Relaxed surfaces of La8Ni4Br7 (C2/m)

Miller indices refer to the conventional cell with roughly a = 29.7 Å, b = 4.0 Å, c = 8.8 Å, beta = 94.2°. A slab's termination, or an adsorbate's site, needn't be the most stable one. Unless it was free, the lattice is the bulk crystal's, which may come from another functional.

A (001) slab (14 Br, 16 La and 8 Ni atoms, net moment 0.2 μB), relaxed in RPBE with the first 30 atoms held:
38
Lattice="4.1183 0 0 -2.0591 15.306 0 0 0 33.388" pbc="T T F"
Br 0 0.271 6.831
Br 0 5.917 7.13
La 0 2.952 8.13
Br 0 12.16 8.137
La 0 15.013 9.34
La 2.059 6.227 9.46
Br 0 8.754 9.817
Ni 2.059 3.031 9.986
La 2.059 11.71 10.523
Ni 0 1.249 10.663
Ni 2.059 14.196 11.671
La 0 3.735 11.811
Ni 0 12.414 12.347
Br 2.059 6.691 12.517
La 0 9.252 12.849
La 2.059 0.43 12.892
La 2.059 12.529 14.262
Br 2.059 3.256 14.427
Br 2.059 9.512 15.124
Br 0 0.139 15.764
Br 0 6.072 16.404
Br 0 12.329 17.1
La 0 3.055 17.266
La 0 15.154 18.636
La 2.059 6.332 18.678
Br 0 8.893 19.011
Ni 2.059 3.17 19.18
La 2.059 11.85 19.717
Ni 0 1.388 19.857
Ni 2.059 14.336 20.865
La 0 3.914 21.04
Ni 0 12.573 21.505
Br 2.059 6.873 21.758
La 2.059 0.661 22.035
La 0 9.418 22.094
La 2.059 12.72 23.291
Br 2.059 3.338 23.517
Br 2.059 9.784 24.431

A (001) slab with O added as an adsorbate (28 Br, 32 La, 16 Ni and 1 O atoms, net moment 0.7 μB), relaxed in RPBE with the first 62 atoms held:
77
Lattice="8.2366 0 0 -2.0591 15.306 0 0 0 33.388" pbc="T T F"
Br 2.059 9.768 6.461
Br 6.177 9.768 6.461
Br 2.059 3.326 7.387
Br 6.177 3.326 7.387
La 2.059 12.703 7.597
La 6.177 12.703 7.597
La 2.059 0.644 8.844
La 6.177 0.644 8.844
La 0 9.401 8.798
La 4.118 9.401 8.798
Br 2.059 6.864 9.135
Br 6.177 6.864 9.135
Ni 0 12.573 9.385
Ni 4.118 12.573 9.385
La 0 3.874 9.883
La 4.118 3.874 9.883
Ni 2.059 14.336 10.023
Ni 6.177 14.336 10.023
Ni 0 1.388 11.031
Ni 4.118 1.388 11.031
La 2.059 11.85 11.171
La 6.177 11.85 11.171
Ni 2.059 3.17 11.708
Ni 6.177 3.17 11.708
Br 0 8.893 11.877
Br 4.118 8.893 11.877
La 2.059 6.332 12.21
La 6.177 6.332 12.21
La 0 15.154 12.252
La 4.118 15.154 12.252
La 0 3.055 13.622
La 4.118 3.055 13.622
Br 0 12.329 13.788
Br 4.118 12.329 13.788
Br 0 6.072 14.484
Br 4.118 6.072 14.484
Br 0 0.139 15.124
Br 4.118 0.139 15.124
Br 2.059 9.512 15.764
Br 6.177 9.512 15.764
Br 2.059 3.256 16.461
Br 6.177 3.256 16.461
La 2.059 12.529 16.626
La 6.177 12.529 16.626
La 2.059 0.43 17.996
La 6.177 0.43 17.996
La 0 9.252 18.039
La 4.118 9.252 18.039
Br 2.059 6.691 18.371
Br 6.177 6.691 18.371
Ni 0 12.414 18.541
Ni 4.118 12.414 18.541
La 0 3.735 19.077
La 4.118 3.735 19.077
Ni 2.059 14.196 19.217
Ni 6.177 14.196 19.217
Ni 0 1.249 20.225
Ni 4.118 1.249 20.225
La 2.059 11.71 20.365
La 6.177 11.71 20.365
Ni 2.059 3.031 20.902
Ni 6.177 3.031 20.902
O 2.059 9.888 18.844
Br -0.097 8.636 21.182
Br 4.21 8.633 21.183
La 2.057 6.249 21.433
La 6.177 6.202 21.475
La -0.01 15.03 21.563
La 4.129 15.031 21.564
La 0.005 2.942 22.765
La 4.114 2.94 22.758
Br 0.004 12.172 22.751
Br 4.115 12.173 22.751
Br 0.017 5.863 23.795
Br 4.099 5.861 23.793
Br 0.001 0.263 24.075
Br 4.118 0.257 24.062

A (001) slab with O added as an adsorbate (28 Br, 32 La, 16 Ni and 1 O atoms, net moment 1.7 μB), relaxed in RPBE with the first 62 atoms held:
77
Lattice="8.2366 0 0 -2.0591 15.306 0 0 0 33.388" pbc="T T F"
Br 2.059 9.768 6.461
Br 6.177 9.768 6.461
Br 2.059 3.326 7.387
Br 6.177 3.326 7.387
La 2.059 12.703 7.597
La 6.177 12.703 7.597
La 2.059 0.644 8.844
La 6.177 0.644 8.844
La 0 9.401 8.798
La 4.118 9.401 8.798
Br 2.059 6.864 9.135
Br 6.177 6.864 9.135
Ni 0 12.573 9.385
Ni 4.118 12.573 9.385
La 0 3.874 9.883
La 4.118 3.874 9.883
Ni 2.059 14.336 10.023
Ni 6.177 14.336 10.023
Ni 0 1.388 11.031
Ni 4.118 1.388 11.031
La 2.059 11.85 11.171
La 6.177 11.85 11.171
Ni 2.059 3.17 11.708
Ni 6.177 3.17 11.708
Br 0 8.893 11.877
Br 4.118 8.893 11.877
La 2.059 6.332 12.21
La 6.177 6.332 12.21
La 0 15.154 12.252
La 4.118 15.154 12.252
La 0 3.055 13.622
La 4.118 3.055 13.622
Br 0 12.329 13.788
Br 4.118 12.329 13.788
Br 0 6.072 14.484
Br 4.118 6.072 14.484
Br 0 0.139 15.124
Br 4.118 0.139 15.124
Br 2.059 9.512 15.764
Br 6.177 9.512 15.764
Br 2.059 3.256 16.461
Br 6.177 3.256 16.461
La 2.059 12.529 16.626
La 6.177 12.529 16.626
La 2.059 0.43 17.996
La 6.177 0.43 17.996
La 0 9.252 18.039
La 4.118 9.252 18.039
Br 2.059 6.691 18.371
Br 6.177 6.691 18.371
Ni 0 12.414 18.541
Ni 4.118 12.414 18.541
La 0 3.735 19.077
La 4.118 3.735 19.077
Ni 2.059 14.196 19.217
Ni 6.177 14.196 19.217
Ni 0 1.249 20.225
Ni 4.118 1.249 20.225
La 2.059 11.71 20.365
La 6.177 11.71 20.365
Ni 2.059 3.031 20.902
Ni 6.177 3.031 20.902
Br -0.005 8.907 21.107
O -0.003 5.463 21.235
Br 4.114 8.724 21.163
La 2.025 6.244 21.436
La 6.207 6.241 21.441
La -0.003 15.126 21.614
La 4.12 15.124 21.614
La 0.001 3.259 22.732
Br 4.122 12.234 22.739
Br -0.004 12.268 22.756
La 4.119 3.146 22.852
Br 4.121 0.423 24.081
Br -0.002 0.547 24.056
Br 2.114 5.292 24.285
Br 6.118 5.291 24.292

A (001) slab with O added as an adsorbate (28 Br, 32 La, 16 Ni and 1 O atoms, net moment 0.3 μB), relaxed in RPBE with the first 60 atoms held:
77
Lattice="8.2366 0 0 -2.0591 15.306 0 0 0 33.388" pbc="T T F"
Br 0 0.271 6.831
Br 4.118 0.271 6.831
Br 0 5.917 7.13
Br 4.118 5.917 7.13
La 0 2.952 8.13
La 4.118 2.952 8.13
Br 0 12.16 8.137
Br 4.118 12.16 8.137
La 0 15.013 9.34
La 4.118 15.013 9.34
La 2.059 6.227 9.46
La 6.177 6.227 9.46
Br 0 8.754 9.817
Br 4.118 8.754 9.817
Ni 2.059 3.031 9.986
Ni 6.177 3.031 9.986
La 2.059 11.71 10.523
La 6.177 11.71 10.523
Ni 0 1.249 10.663
Ni 4.118 1.249 10.663
Ni 2.059 14.196 11.671
Ni 6.177 14.196 11.671
La 0 3.735 11.811
La 4.118 3.735 11.811
Ni 0 12.414 12.347
Ni 4.118 12.414 12.347
Br 2.059 6.691 12.517
Br 6.177 6.691 12.517
La 0 9.252 12.849
La 4.118 9.252 12.849
La 2.059 0.43 12.892
La 6.177 0.43 12.892
La 2.059 12.529 14.262
La 6.177 12.529 14.262
Br 2.059 3.256 14.427
Br 6.177 3.256 14.427
Br 2.059 9.512 15.124
Br 6.177 9.512 15.124
Br 0 0.139 15.764
Br 4.118 0.139 15.764
Br 0 6.072 16.404
Br 4.118 6.072 16.404
Br 0 12.329 17.1
Br 4.118 12.329 17.1
La 0 3.055 17.266
La 4.118 3.055 17.266
La 0 15.154 18.636
La 4.118 15.154 18.636
La 2.059 6.332 18.678
La 6.177 6.332 18.678
Br 0 8.893 19.011
Br 4.118 8.893 19.011
Ni 2.059 3.17 19.18
Ni 6.177 3.17 19.18
La 2.059 11.85 19.717
La 6.177 11.85 19.717
Ni 0 1.388 19.857
Ni 4.118 1.388 19.857
Ni 2.059 14.336 20.865
Ni 6.177 14.336 20.865
La -0.007 3.864 21.046
La 4.125 3.864 21.045
Ni 4.118 12.425 21.356
Ni 0 12.615 21.485
Br 2.034 6.861 21.752
Br 6.179 6.869 21.75
La 2.059 0.593 22.046
La -0.003 9.449 22.099
La 4.114 9.391 22.084
La 6.178 0.47 22.263
La 2.243 12.773 23.442
La 5.994 12.773 23.442
Br 2.059 3.288 23.511
Br 6.176 3.315 23.483
O 4.119 14.041 23.883
Br 2.054 9.772 24.432
Br 6.175 9.773 24.432

A (001) slab with O added as an adsorbate (28 Br, 32 La, 16 Ni and 1 O atoms, net moment 2.5 μB), relaxed in RPBE with the first 60 atoms held:
77
Lattice="8.2366 0 0 -2.0591 15.306 0 0 0 33.388" pbc="T T F"
Br 0 0.271 6.831
Br 4.118 0.271 6.831
Br 0 5.917 7.13
Br 4.118 5.917 7.13
La 0 2.952 8.13
La 4.118 2.952 8.13
Br 0 12.16 8.137
Br 4.118 12.16 8.137
La 0 15.013 9.34
La 4.118 15.013 9.34
La 2.059 6.227 9.46
La 6.177 6.227 9.46
Br 0 8.754 9.817
Br 4.118 8.754 9.817
Ni 2.059 3.031 9.986
Ni 6.177 3.031 9.986
La 2.059 11.71 10.523
La 6.177 11.71 10.523
Ni 0 1.249 10.663
Ni 4.118 1.249 10.663
Ni 2.059 14.196 11.671
Ni 6.177 14.196 11.671
La 0 3.735 11.811
La 4.118 3.735 11.811
Ni 0 12.414 12.347
Ni 4.118 12.414 12.347
Br 2.059 6.691 12.517
Br 6.177 6.691 12.517
La 0 9.252 12.849
La 4.118 9.252 12.849
La 2.059 0.43 12.892
La 6.177 0.43 12.892
La 2.059 12.529 14.262
La 6.177 12.529 14.262
Br 2.059 3.256 14.427
Br 6.177 3.256 14.427
Br 2.059 9.512 15.124
Br 6.177 9.512 15.124
Br 0 0.139 15.764
Br 4.118 0.139 15.764
Br 0 6.072 16.404
Br 4.118 6.072 16.404
Br 0 12.329 17.1
Br 4.118 12.329 17.1
La 0 3.055 17.266
La 4.118 3.055 17.266
La 0 15.154 18.636
La 4.118 15.154 18.636
La 2.059 6.332 18.678
La 6.177 6.332 18.678
Br 0 8.893 19.011
Br 4.118 8.893 19.011
Ni 2.059 3.17 19.18
Ni 6.177 3.17 19.18
La 2.059 11.85 19.717
La 6.177 11.85 19.717
Ni 0 1.388 19.857
Ni 4.118 1.388 19.857
Ni 2.059 14.336 20.865
Ni 6.177 14.336 20.865
La 0.01 3.892 21.042
La 4.11 3.908 21.041
O 2.063 10.203 21.507
Ni -0.046 12.744 21.489
Ni 4.166 12.747 21.488
Br 2.061 6.682 21.757
Br 6.18 6.891 21.757
La 2.069 0.634 22.041
La 6.168 0.641 22.042
La 0.078 9.417 22.139
La 4.047 9.416 22.139
La 2.062 12.499 23.201
La 6.178 12.681 23.319
Br 2.064 3.282 23.541
Br 6.175 3.338 23.505
Br 6.182 9.767 24.451
Br 2.064 9.645 24.676

A (001) slab with CO added as an adsorbate (28 Br, 1 C, 32 La, 16 Ni and 1 O atoms, net moment 0.8 μB), relaxed in RPBE with the first 60 atoms held:
78
Lattice="8.2366 0 0 -2.0591 15.306 0 0 0 33.388" pbc="T T F"
Br 0 0.271 6.831
Br 4.118 0.271 6.831
Br 0 5.917 7.13
Br 4.118 5.917 7.13
La 0 2.952 8.13
La 4.118 2.952 8.13
Br 0 12.16 8.137
Br 4.118 12.16 8.137
La 0 15.013 9.34
La 4.118 15.013 9.34
La 2.059 6.227 9.46
La 6.177 6.227 9.46
Br 0 8.754 9.817
Br 4.118 8.754 9.817
Ni 2.059 3.031 9.986
Ni 6.177 3.031 9.986
La 2.059 11.71 10.523
La 6.177 11.71 10.523
Ni 0 1.249 10.663
Ni 4.118 1.249 10.663
Ni 2.059 14.196 11.671
Ni 6.177 14.196 11.671
La 0 3.735 11.811
La 4.118 3.735 11.811
Ni 0 12.414 12.347
Ni 4.118 12.414 12.347
Br 2.059 6.691 12.517
Br 6.177 6.691 12.517
La 0 9.252 12.849
La 4.118 9.252 12.849
La 2.059 0.43 12.892
La 6.177 0.43 12.892
La 2.059 12.529 14.262
La 6.177 12.529 14.262
Br 2.059 3.256 14.427
Br 6.177 3.256 14.427
Br 2.059 9.512 15.124
Br 6.177 9.512 15.124
Br 0 0.139 15.764
Br 4.118 0.139 15.764
Br 0 6.072 16.404
Br 4.118 6.072 16.404
Br 0 12.329 17.1
Br 4.118 12.329 17.1
La 0 3.055 17.266
La 4.118 3.055 17.266
La 0 15.154 18.636
La 4.118 15.154 18.636
La 2.059 6.332 18.678
La 6.177 6.332 18.678
Br 0 8.893 19.011
Br 4.118 8.893 19.011
Ni 2.059 3.17 19.18
Ni 6.177 3.17 19.18
La 2.059 11.85 19.717
La 6.177 11.85 19.717
Ni 0 1.388 19.857
Ni 4.118 1.388 19.857
Ni 2.059 14.336 20.865
Ni 6.177 14.336 20.865
La 0.01 3.836 21.056
La 4.106 3.841 21.057
Ni 0 12.766 21.155
Ni 4.117 12.614 21.458
Br 2.049 6.782 21.747
Br 6.195 6.821 21.738
La 6.177 0.522 22.106
La 4.115 9.26 22.077
La 2.059 0.328 22.223
La -0.005 9.689 22.286
C -0.002 11.985 22.894
Br 2.057 3.139 23.487
Br 6.174 3.27 23.501
La 2.253 12.541 23.576
La 5.979 12.543 23.573
O -0.002 13.215 23.739
Br 2.214 9.555 24.528
Br 6.012 9.562 24.532

A (001) slab with CO added as an adsorbate (28 Br, 1 C, 32 La, 16 Ni and 1 O atoms, net moment 0.1 μB), relaxed in RPBE with the first 60 atoms held:
78
Lattice="8.2366 0 0 -2.0591 15.306 0 0 0 33.388" pbc="T T F"
Br 0 0.271 6.831
Br 4.118 0.271 6.831
Br 0 5.917 7.13
Br 4.118 5.917 7.13
La 0 2.952 8.13
La 4.118 2.952 8.13
Br 0 12.16 8.137
Br 4.118 12.16 8.137
La 0 15.013 9.34
La 4.118 15.013 9.34
La 2.059 6.227 9.46
La 6.177 6.227 9.46
Br 0 8.754 9.817
Br 4.118 8.754 9.817
Ni 2.059 3.031 9.986
Ni 6.177 3.031 9.986
La 2.059 11.71 10.523
La 6.177 11.71 10.523
Ni 0 1.249 10.663
Ni 4.118 1.249 10.663
Ni 2.059 14.196 11.671
Ni 6.177 14.196 11.671
La 0 3.735 11.811
La 4.118 3.735 11.811
Ni 0 12.414 12.347
Ni 4.118 12.414 12.347
Br 2.059 6.691 12.517
Br 6.177 6.691 12.517
La 0 9.252 12.849
La 4.118 9.252 12.849
La 2.059 0.43 12.892
La 6.177 0.43 12.892
La 2.059 12.529 14.262
La 6.177 12.529 14.262
Br 2.059 3.256 14.427
Br 6.177 3.256 14.427
Br 2.059 9.512 15.124
Br 6.177 9.512 15.124
Br 0 0.139 15.764
Br 4.118 0.139 15.764
Br 0 6.072 16.404
Br 4.118 6.072 16.404
Br 0 12.329 17.1
Br 4.118 12.329 17.1
La 0 3.055 17.266
La 4.118 3.055 17.266
La 0 15.154 18.636
La 4.118 15.154 18.636
La 2.059 6.332 18.678
La 6.177 6.332 18.678
Br 0 8.893 19.011
Br 4.118 8.893 19.011
Ni 2.059 3.17 19.18
Ni 6.177 3.17 19.18
La 2.059 11.85 19.717
La 6.177 11.85 19.717
Ni 0 1.388 19.857
Ni 4.118 1.388 19.857
Ni 2.059 14.336 20.865
Ni 6.177 14.336 20.865
C 0.002 13.578 20.481
La 0.011 3.811 21.054
La 4.103 3.816 21.057
Ni 4.122 12.731 21.474
Ni -0.004 12.137 21.661
Br 2.101 6.809 21.762
Br 6.134 6.817 21.755
La 6.177 0.578 22.081
La 4.119 9.377 22.106
La 0 9.265 22.167
La 2.057 0.324 22.282
Br 2.057 3.212 23.472
Br 6.177 3.309 23.53
La 1.888 12.663 23.565
La 6.352 12.662 23.573
O -0.001 13.928 23.979
Br 2.112 9.671 24.485
Br 6.127 9.669 24.487

A (001) slab (28 Br, 32 La and 16 Ni atoms, net moment 0.5 μB), relaxed in RPBE with the first 60 atoms held:
76
Lattice="8.2366 0 0 -2.0591 15.306 0 0 0 33.388" pbc="T T F"
Br 0 0.271 6.831
Br 4.118 0.271 6.831
Br 0 5.917 7.13
Br 4.118 5.917 7.13
La 0 2.952 8.13
La 4.118 2.952 8.13
Br 0 12.16 8.137
Br 4.118 12.16 8.137
La 0 15.013 9.34
La 4.118 15.013 9.34
La 2.059 6.227 9.46
La 6.177 6.227 9.46
Br 0 8.754 9.817
Br 4.118 8.754 9.817
Ni 2.059 3.031 9.986
Ni 6.177 3.031 9.986
La 2.059 11.71 10.523
La 6.177 11.71 10.523
Ni 0 1.249 10.663
Ni 4.118 1.249 10.663
Ni 2.059 14.196 11.671
Ni 6.177 14.196 11.671
La 0 3.735 11.811
La 4.118 3.735 11.811
Ni 0 12.414 12.347
Ni 4.118 12.414 12.347
Br 2.059 6.691 12.517
Br 6.177 6.691 12.517
La 0 9.252 12.849
La 4.118 9.252 12.849
La 2.059 0.43 12.892
La 6.177 0.43 12.892
La 2.059 12.529 14.262
La 6.177 12.529 14.262
Br 2.059 3.256 14.427
Br 6.177 3.256 14.427
Br 2.059 9.512 15.124
Br 6.177 9.512 15.124
Br 0 0.139 15.764
Br 4.118 0.139 15.764
Br 0 6.072 16.404
Br 4.118 6.072 16.404
Br 0 12.329 17.1
Br 4.118 12.329 17.1
La 0 3.055 17.266
La 4.118 3.055 17.266
La 0 15.154 18.636
La 4.118 15.154 18.636
La 2.059 6.332 18.678
La 6.177 6.332 18.678
Br 0 8.893 19.011
Br 4.118 8.893 19.011
Ni 2.059 3.17 19.18
Ni 6.177 3.17 19.18
La 2.059 11.85 19.717
La 6.177 11.85 19.717
Ni 0 1.388 19.857
Ni 4.118 1.388 19.857
Ni 2.059 14.336 20.865
Ni 6.177 14.336 20.865
La -0.001 3.92 21.035
La 4.118 3.919 21.035
Ni 0 12.573 21.503
Ni 4.118 12.578 21.502
Br 2.06 6.866 21.756
Br 6.179 6.866 21.756
La 2.059 0.666 22.032
La 6.178 0.665 22.033
La 0 9.417 22.089
La 4.119 9.417 22.088
La 2.058 12.714 23.287
La 6.177 12.713 23.287
Br 2.058 3.336 23.516
Br 6.177 3.336 23.516
Br 2.061 9.782 24.429
Br 6.177 9.781 24.43

A (001) slab with C added as an adsorbate (28 Br, 1 C, 32 La and 16 Ni atoms, net moment 1.6 μB), relaxed in RPBE with the first 60 atoms held:
77
Lattice="8.2366 0 0 -2.0591 15.306 0 0 0 33.388" pbc="T T F"
Br 0 0.271 6.831
Br 4.118 0.271 6.831
Br 0 5.917 7.13
Br 4.118 5.917 7.13
La 0 2.952 8.13
La 4.118 2.952 8.13
Br 0 12.16 8.137
Br 4.118 12.16 8.137
La 0 15.013 9.34
La 4.118 15.013 9.34
La 2.059 6.227 9.46
La 6.177 6.227 9.46
Br 0 8.754 9.817
Br 4.118 8.754 9.817
Ni 2.059 3.031 9.986
Ni 6.177 3.031 9.986
La 2.059 11.71 10.523
La 6.177 11.71 10.523
Ni 0 1.249 10.663
Ni 4.118 1.249 10.663
Ni 2.059 14.196 11.671
Ni 6.177 14.196 11.671
La 0 3.735 11.811
La 4.118 3.735 11.811
Ni 0 12.414 12.347
Ni 4.118 12.414 12.347
Br 2.059 6.691 12.517
Br 6.177 6.691 12.517
La 0 9.252 12.849
La 4.118 9.252 12.849
La 2.059 0.43 12.892
La 6.177 0.43 12.892
La 2.059 12.529 14.262
La 6.177 12.529 14.262
Br 2.059 3.256 14.427
Br 6.177 3.256 14.427
Br 2.059 9.512 15.124
Br 6.177 9.512 15.124
Br 0 0.139 15.764
Br 4.118 0.139 15.764
Br 0 6.072 16.404
Br 4.118 6.072 16.404
Br 0 12.329 17.1
Br 4.118 12.329 17.1
La 0 3.055 17.266
La 4.118 3.055 17.266
La 0 15.154 18.636
La 4.118 15.154 18.636
La 2.059 6.332 18.678
La 6.177 6.332 18.678
Br 0 8.893 19.011
Br 4.118 8.893 19.011
Ni 2.059 3.17 19.18
Ni 6.177 3.17 19.18
La 2.059 11.85 19.717
La 6.177 11.85 19.717
Ni 0 1.388 19.857
Ni 4.118 1.388 19.857
Ni 2.059 14.336 20.865
Ni 6.177 14.336 20.865
La 0.004 3.907 21.049
La 4.143 3.925 21.046
Ni -0.028 12.76 21.516
Ni 4.112 12.361 21.558
Br 6.291 6.695 21.733
Br 2.176 6.798 21.761
C 2.574 10.791 21.822
La 2.088 0.65 22.037
La 6.174 0.566 22.038
La 0.533 9.596 22.217
La 4.27 9.304 22.362
La 6.288 12.675 23.306
La 2.103 12.526 23.429
Br 6.175 3.221 23.516
Br 2.066 3.322 23.52
Br 6.532 9.817 24.499
Br 2.285 9.588 24.905

A (001) slab with C added as an adsorbate (28 Br, 1 C, 32 La and 16 Ni atoms, net moment 1.9 μB), relaxed in RPBE with the first 62 atoms held:
77
Lattice="8.2366 0 0 -2.0591 15.306 0 0 0 33.388" pbc="T T F"
Br 2.059 9.768 6.461
Br 6.177 9.768 6.461
Br 2.059 3.326 7.387
Br 6.177 3.326 7.387
La 2.059 12.703 7.597
La 6.177 12.703 7.597
La 2.059 0.644 8.844
La 6.177 0.644 8.844
La 0 9.401 8.798
La 4.118 9.401 8.798
Br 2.059 6.864 9.135
Br 6.177 6.864 9.135
Ni 0 12.573 9.385
Ni 4.118 12.573 9.385
La 0 3.874 9.883
La 4.118 3.874 9.883
Ni 2.059 14.336 10.023
Ni 6.177 14.336 10.023
Ni 0 1.388 11.031
Ni 4.118 1.388 11.031
La 2.059 11.85 11.171
La 6.177 11.85 11.171
Ni 2.059 3.17 11.708
Ni 6.177 3.17 11.708
Br 0 8.893 11.877
Br 4.118 8.893 11.877
La 2.059 6.332 12.21
La 6.177 6.332 12.21
La 0 15.154 12.252
La 4.118 15.154 12.252
La 0 3.055 13.622
La 4.118 3.055 13.622
Br 0 12.329 13.788
Br 4.118 12.329 13.788
Br 0 6.072 14.484
Br 4.118 6.072 14.484
Br 0 0.139 15.124
Br 4.118 0.139 15.124
Br 2.059 9.512 15.764
Br 6.177 9.512 15.764
Br 2.059 3.256 16.461
Br 6.177 3.256 16.461
La 2.059 12.529 16.626
La 6.177 12.529 16.626
La 2.059 0.43 17.996
La 6.177 0.43 17.996
La 0 9.252 18.039
La 4.118 9.252 18.039
Br 2.059 6.691 18.371
Br 6.177 6.691 18.371
Ni 0 12.414 18.541
Ni 4.118 12.414 18.541
La 0 3.735 19.077
La 4.118 3.735 19.077
Ni 2.059 14.196 19.217
Ni 6.177 14.196 19.217
Ni 0 1.249 20.225
Ni 4.118 1.249 20.225
La 2.059 11.71 20.365
La 6.177 11.71 20.365
Ni 2.059 3.031 20.902
Ni 6.177 3.031 20.902
Br -0.009 8.81 21.116
Br 4.11 8.782 21.101
C -0.015 4.934 21.245
La 1.918 6.177 21.477
La 6.294 6.181 21.478
La -0.025 15.113 21.598
La 4.142 15.113 21.598
Br 0.003 12.239 22.739
Br 4.116 12.238 22.737
La 4.113 3.093 22.835
La -0.005 3.179 22.992
Br -0.001 0.32 24.072
Br 4.118 0.369 24.059
Br 2.144 5.172 24.345
Br 6.084 5.175 24.347

A (001) slab with C added as an adsorbate (28 Br, 1 C, 32 La and 16 Ni atoms, net moment 0.8 μB), relaxed in RPBE with the first 60 atoms held:
77
Lattice="8.2366 0 0 -2.0591 15.306 0 0 0 33.388" pbc="T T F"
Br 0 0.271 6.831
Br 4.118 0.271 6.831
Br 0 5.917 7.13
Br 4.118 5.917 7.13
La 0 2.952 8.13
La 4.118 2.952 8.13
Br 0 12.16 8.137
Br 4.118 12.16 8.137
La 0 15.013 9.34
La 4.118 15.013 9.34
La 2.059 6.227 9.46
La 6.177 6.227 9.46
Br 0 8.754 9.817
Br 4.118 8.754 9.817
Ni 2.059 3.031 9.986
Ni 6.177 3.031 9.986
La 2.059 11.71 10.523
La 6.177 11.71 10.523
Ni 0 1.249 10.663
Ni 4.118 1.249 10.663
Ni 2.059 14.196 11.671
Ni 6.177 14.196 11.671
La 0 3.735 11.811
La 4.118 3.735 11.811
Ni 0 12.414 12.347
Ni 4.118 12.414 12.347
Br 2.059 6.691 12.517
Br 6.177 6.691 12.517
La 0 9.252 12.849
La 4.118 9.252 12.849
La 2.059 0.43 12.892
La 6.177 0.43 12.892
La 2.059 12.529 14.262
La 6.177 12.529 14.262
Br 2.059 3.256 14.427
Br 6.177 3.256 14.427
Br 2.059 9.512 15.124
Br 6.177 9.512 15.124
Br 0 0.139 15.764
Br 4.118 0.139 15.764
Br 0 6.072 16.404
Br 4.118 6.072 16.404
Br 0 12.329 17.1
Br 4.118 12.329 17.1
La 0 3.055 17.266
La 4.118 3.055 17.266
La 0 15.154 18.636
La 4.118 15.154 18.636
La 2.059 6.332 18.678
La 6.177 6.332 18.678
Br 0 8.893 19.011
Br 4.118 8.893 19.011
Ni 2.059 3.17 19.18
Ni 6.177 3.17 19.18
La 2.059 11.85 19.717
La 6.177 11.85 19.717
Ni 0 1.388 19.857
Ni 4.118 1.388 19.857
Ni 2.059 14.336 20.865
Ni 6.177 14.336 20.865
La -0.008 3.856 21.044
La 4.126 3.865 21.051
Ni 0 13.176 21.216
Ni 4.117 12.572 21.486
Br 2.17 6.723 21.732
Br 6.079 6.699 21.748
C 0 11.373 21.85
La 6.178 0.496 22.095
La 2.059 0.654 22.111
La 4.121 9.334 22.11
La -0.002 9.096 22.167
La 1.876 12.359 23.239
La 6.359 12.36 23.238
Br 6.18 3.212 23.514
Br 2.055 3.359 23.544
Br 2.105 9.498 24.484
Br 6.13 9.5 24.486

A (001) slab with N added as an adsorbate (28 Br, 32 La, 1 N and 16 Ni atoms, net moment 1.6 μB), relaxed in RPBE with the first 60 atoms held:
77
Lattice="8.2366 0 0 -2.0591 15.306 0 0 0 33.388" pbc="T T F"
Br 0 0.271 6.831
Br 4.118 0.271 6.831
Br 0 5.917 7.13
Br 4.118 5.917 7.13
La 0 2.952 8.13
La 4.118 2.952 8.13
Br 0 12.16 8.137
Br 4.118 12.16 8.137
La 0 15.013 9.34
La 4.118 15.013 9.34
La 2.059 6.227 9.46
La 6.177 6.227 9.46
Br 0 8.754 9.817
Br 4.118 8.754 9.817
Ni 2.059 3.031 9.986
Ni 6.177 3.031 9.986
La 2.059 11.71 10.523
La 6.177 11.71 10.523
Ni 0 1.249 10.663
Ni 4.118 1.249 10.663
Ni 2.059 14.196 11.671
Ni 6.177 14.196 11.671
La 0 3.735 11.811
La 4.118 3.735 11.811
Ni 0 12.414 12.347
Ni 4.118 12.414 12.347
Br 2.059 6.691 12.517
Br 6.177 6.691 12.517
La 0 9.252 12.849
La 4.118 9.252 12.849
La 2.059 0.43 12.892
La 6.177 0.43 12.892
La 2.059 12.529 14.262
La 6.177 12.529 14.262
Br 2.059 3.256 14.427
Br 6.177 3.256 14.427
Br 2.059 9.512 15.124
Br 6.177 9.512 15.124
Br 0 0.139 15.764
Br 4.118 0.139 15.764
Br 0 6.072 16.404
Br 4.118 6.072 16.404
Br 0 12.329 17.1
Br 4.118 12.329 17.1
La 0 3.055 17.266
La 4.118 3.055 17.266
La 0 15.154 18.636
La 4.118 15.154 18.636
La 2.059 6.332 18.678
La 6.177 6.332 18.678
Br 0 8.893 19.011
Br 4.118 8.893 19.011
Ni 2.059 3.17 19.18
Ni 6.177 3.17 19.18
La 2.059 11.85 19.717
La 6.177 11.85 19.717
Ni 0 1.388 19.857
Ni 4.118 1.388 19.857
Ni 2.059 14.336 20.865
Ni 6.177 14.336 20.865
N 0 5.619 19.394
La 4.118 3.815 21.082
La 0 4.181 21.083
Ni -0.002 12.61 21.491
Ni 4.12 12.61 21.498
Br 2.143 6.971 21.891
Br 6.086 6.974 21.886
La 2.038 0.697 22.021
La 6.199 0.697 22.022
La 0.001 9.403 22.083
La 4.112 9.445 22.139
La 6.183 12.75 23.281
La 2.054 12.776 23.281
Br 2.071 3.327 23.566
Br 6.166 3.328 23.566
Br 2.038 9.871 24.448
Br 6.194 9.854 24.45
